Relaxed surfaces of VIr3 (P63/mmc)

Miller indices refer to the conventional cell with roughly a = 5.4 Å, c = 4.3 Å. A slab's termination, or an adsorbate's site, needn't be the most stable one. Unless it was free, the lattice is the bulk crystal's, which may come from another functional.

A (0001) slab (12 Ir and 4 V atoms), relaxed in RPBE:
16
Lattice="5.4838 0 0 -2.7419 4.7491 0 0 0 21.1198" pbc="T T F"
Ir 1.41 0.814 7.323
Ir 4.074 0.814 7.323
Ir 2.742 3.121 7.323
V 0 3.166 7.413
V 2.742 1.583 9.435
Ir 0 1.582 9.465
Ir -1.372 3.958 9.465
Ir 1.372 3.958 9.465
Ir 1.37 0.791 11.655
Ir 4.114 0.791 11.655
V 0 3.166 11.685
Ir 2.742 3.167 11.655
V 2.742 1.583 13.706
Ir 0 1.628 13.796
Ir -1.332 3.935 13.796
Ir 1.332 3.935 13.796

A (0001) slab with O added as an adsorbate (36 Ir, 1 O and 12 V atoms), relaxed in RPBE with the first 24 atoms held:
49
Lattice="0 9.4982 0 -8.2257 4.7491 0 0 0 21.1198" pbc="T T F"
Ir -1.41 0.814 6.073
Ir -2.742 3.121 6.073
Ir -6.816 5.563 6.073
Ir -4.152 5.563 6.073
Ir -1.332 5.563 6.073
Ir -5.484 7.87 6.073
Ir 0 7.87 6.073
Ir -6.894 10.312 6.073
Ir -4.074 10.312 6.073
V -5.484 3.166 6.163
V 0 3.166 6.163
V -2.742 7.915 6.163
V -2.742 1.583 8.185
Ir 0 1.582 8.215
Ir -6.856 3.958 8.215
Ir -4.112 3.958 8.215
Ir -1.372 3.958 8.215
V -5.484 6.332 8.185
Ir -2.742 6.331 8.215
V 0 6.332 8.185
Ir -6.854 8.707 8.215
Ir -4.114 8.707 8.215
Ir -1.37 8.707 8.215
Ir -5.484 11.08 8.215
Ir -1.387 0.801 10.372
V -5.473 3.16 10.429
Ir -2.743 3.17 10.422
V 0 3.157 10.427
Ir -4.13 5.539 10.405
Ir -1.376 5.536 10.396
Ir -6.881 5.553 10.438
Ir -5.483 7.922 10.396
V -2.734 7.92 10.427
Ir -0.024 7.931 10.438
Ir -6.862 10.305 10.405
Ir -4.117 10.289 10.422
V -2.822 1.629 12.531
Ir -6.775 3.912 12.545
Ir -1.307 4.005 12.529
V -5.515 6.339 12.46
Ir -2.712 6.379 12.525
V -0.022 6.356 12.46
Ir -4.122 8.628 12.529
Ir -6.881 8.657 12.525
Ir -4.136 3.924 12.555
Ir -8.169 6.381 12.615
Ir -1.385 8.633 12.615
Ir -5.466 11.118 12.555
O -1.569 0.906 13.72

A (0001) slab with O added as an adsorbate (36 Ir, 1 O and 12 V atoms), relaxed in RPBE with the first 24 atoms held:
49
Lattice="0 9.4982 0 -8.2257 4.7491 0 0 0 21.1198" pbc="T T F"
Ir -1.41 0.814 6.073
Ir -2.742 3.121 6.073
Ir -6.816 5.563 6.073
Ir -4.152 5.563 6.073
Ir -1.332 5.563 6.073
Ir -5.484 7.87 6.073
Ir 0 7.87 6.073
Ir -6.894 10.312 6.073
Ir -4.074 10.312 6.073
V -5.484 3.166 6.163
V 0 3.166 6.163
V -2.742 7.915 6.163
V -2.742 1.583 8.185
Ir 0 1.582 8.215
Ir -6.856 3.958 8.215
Ir -4.112 3.958 8.215
Ir -1.372 3.958 8.215
V -5.484 6.332 8.185
Ir -2.742 6.331 8.215
V 0 6.332 8.185
Ir -6.854 8.707 8.215
Ir -4.114 8.707 8.215
Ir -1.37 8.707 8.215
Ir -5.484 11.08 8.215
Ir -2.728 3.169 10.42
V 0 3.155 10.424
Ir -6.851 5.535 10.407
Ir -4.115 5.544 10.404
Ir -1.367 5.546 10.409
Ir -5.497 7.918 10.42
V -2.736 7.911 10.424
Ir 0 7.924 10.374
Ir -6.859 10.295 10.409
Ir -4.11 10.293 10.404
Ir -1.374 10.284 10.407
V -5.49 12.66 10.424
V -2.733 1.593 12.45
Ir 0 1.573 12.547
Ir -4.156 3.951 12.539
V -5.493 6.342 12.45
Ir -2.79 6.397 12.533
Ir -4.07 8.7 12.539
Ir -1.404 8.673 12.543
Ir -5.436 11.147 12.533
Ir -6.822 13.422 12.543
Ir -1.364 3.918 12.569
V 0 6.275 12.598
Ir -6.862 8.667 12.569
O 0 4.948 13.882

A (0001) slab with O added as an adsorbate (36 Ir, 1 O and 12 V atoms), relaxed in RPBE with the first 24 atoms held:
49
Lattice="0 9.4982 0 -8.2257 4.7491 0 0 0 21.1198" pbc="T T F"
Ir -1.41 0.814 6.073
Ir -2.742 3.121 6.073
Ir -6.816 5.563 6.073
Ir -4.152 5.563 6.073
Ir -1.332 5.563 6.073
Ir -5.484 7.87 6.073
Ir 0 7.87 6.073
Ir -6.894 10.312 6.073
Ir -4.074 10.312 6.073
V -5.484 3.166 6.163
V 0 3.166 6.163
V -2.742 7.915 6.163
V -2.742 1.583 8.185
Ir 0 1.582 8.215
Ir -6.856 3.958 8.215
Ir -4.112 3.958 8.215
Ir -1.372 3.958 8.215
V -5.484 6.332 8.185
Ir -2.742 6.331 8.215
V 0 6.332 8.185
Ir -6.854 8.707 8.215
Ir -4.114 8.707 8.215
Ir -1.37 8.707 8.215
Ir -5.484 11.08 8.215
Ir -1.367 0.797 10.408
V -5.484 3.176 10.417
Ir -2.748 3.167 10.408
Ir -6.843 5.547 10.381
Ir -4.124 5.547 10.381
Ir -1.375 5.546 10.408
V -8.217 7.91 10.417
Ir -5.484 7.902 10.381
V -2.75 7.91 10.417
Ir -6.857 10.284 10.408
Ir -4.111 10.284 10.408
Ir -8.219 12.665 10.408
V -2.742 1.583 12.456
Ir -0.024 1.621 12.534
Ir -4.134 3.917 12.534
Ir -1.336 3.938 12.532
V 0 6.332 12.456
Ir -2.718 6.37 12.534
Ir -6.9 8.709 12.534
Ir -4.068 8.709 12.534
Ir -1.406 8.687 12.532
Ir -5.484 11.121 12.532
Ir -6.834 13.416 12.534
V -5.484 6.332 12.878
O -5.484 6.332 14.486

A (0001) slab with CO added as an adsorbate (1 C, 36 Ir, 1 O and 12 V atoms), relaxed in RPBE with the first 24 atoms held:
50
Lattice="0 9.4982 0 -8.2257 4.7491 0 0 0 21.1198" pbc="T T F"
Ir -1.41 0.814 6.073
Ir -2.742 3.121 6.073
Ir -6.816 5.563 6.073
Ir -4.152 5.563 6.073
Ir -1.332 5.563 6.073
Ir -5.484 7.87 6.073
Ir 0 7.87 6.073
Ir -6.894 10.312 6.073
Ir -4.074 10.312 6.073
V -5.484 3.166 6.163
V 0 3.166 6.163
V -2.742 7.915 6.163
V -2.742 1.583 8.185
Ir 0 1.582 8.215
Ir -6.856 3.958 8.215
Ir -4.112 3.958 8.215
Ir -1.372 3.958 8.215
V -5.484 6.332 8.185
Ir -2.742 6.331 8.215
V 0 6.332 8.185
Ir -6.854 8.707 8.215
Ir -4.114 8.707 8.215
Ir -1.37 8.707 8.215
Ir -5.484 11.08 8.215
V -5.476 3.167 10.433
Ir -2.742 3.183 10.412
V -0.007 3.166 10.433
Ir -6.839 5.532 10.412
Ir -4.098 5.561 10.427
Ir -1.384 5.561 10.426
Ir -5.484 7.914 10.405
V -2.742 7.92 10.4
Ir 0 7.913 10.405
Ir -6.869 10.282 10.412
Ir -4.115 10.285 10.405
Ir -1.368 10.285 10.404
V -2.741 1.597 12.447
Ir -4.157 3.891 12.547
Ir -1.325 3.891 12.547
V -5.512 6.318 12.45
Ir -8.214 6.364 12.534
Ir -6.889 8.67 12.544
Ir -4.068 8.71 12.527
Ir -1.414 8.711 12.528
V -8.196 11.067 12.45
Ir -5.494 11.112 12.534
Ir -6.819 13.419 12.544
Ir -2.741 6.301 12.78
C -2.73 6.411 14.638
O -2.718 6.468 15.801

A (0001) slab with CO added as an adsorbate (1 C, 36 Ir, 1 O and 12 V atoms), relaxed in RPBE with the first 24 atoms held:
50
Lattice="0 9.4982 0 -8.2257 4.7491 0 0 0 21.1198" pbc="T T F"
Ir -1.41 0.814 6.073
Ir -2.742 3.121 6.073
Ir -6.816 5.563 6.073
Ir -4.152 5.563 6.073
Ir -1.332 5.563 6.073
Ir -5.484 7.87 6.073
Ir 0 7.87 6.073
Ir -6.894 10.312 6.073
Ir -4.074 10.312 6.073
V -5.484 3.166 6.163
V 0 3.166 6.163
V -2.742 7.915 6.163
V -2.742 1.583 8.185
Ir 0 1.582 8.215
Ir -6.856 3.958 8.215
Ir -4.112 3.958 8.215
Ir -1.372 3.958 8.215
V -5.484 6.332 8.185
Ir -2.742 6.331 8.215
V 0 6.332 8.185
Ir -6.854 8.707 8.215
Ir -4.114 8.707 8.215
Ir -1.37 8.707 8.215
Ir -5.484 11.08 8.215
Ir -1.363 0.787 10.409
V -5.484 3.166 10.431
Ir -2.748 3.166 10.404
V 0 3.166 10.427
Ir -6.852 5.535 10.404
Ir -4.116 5.535 10.404
Ir -1.379 5.536 10.409
Ir -5.484 7.924 10.409
V -2.742 7.915 10.427
Ir -6.852 10.295 10.404
Ir -4.116 10.295 10.404
Ir -8.219 12.664 10.404
V -2.693 1.555 12.44
V -0.048 6.304 12.44
V -5.484 6.388 12.44
Ir -0.001 1.631 12.541
Ir -1.33 3.936 12.542
Ir -2.741 6.378 12.542
Ir -6.894 8.683 12.542
Ir -4.073 8.683 12.542
Ir -1.412 8.683 12.541
Ir -6.851 3.956 12.591
Ir -4.116 3.955 12.591
Ir -5.483 11.085 12.592
C -5.482 12.662 14.017
O -5.484 12.662 15.219
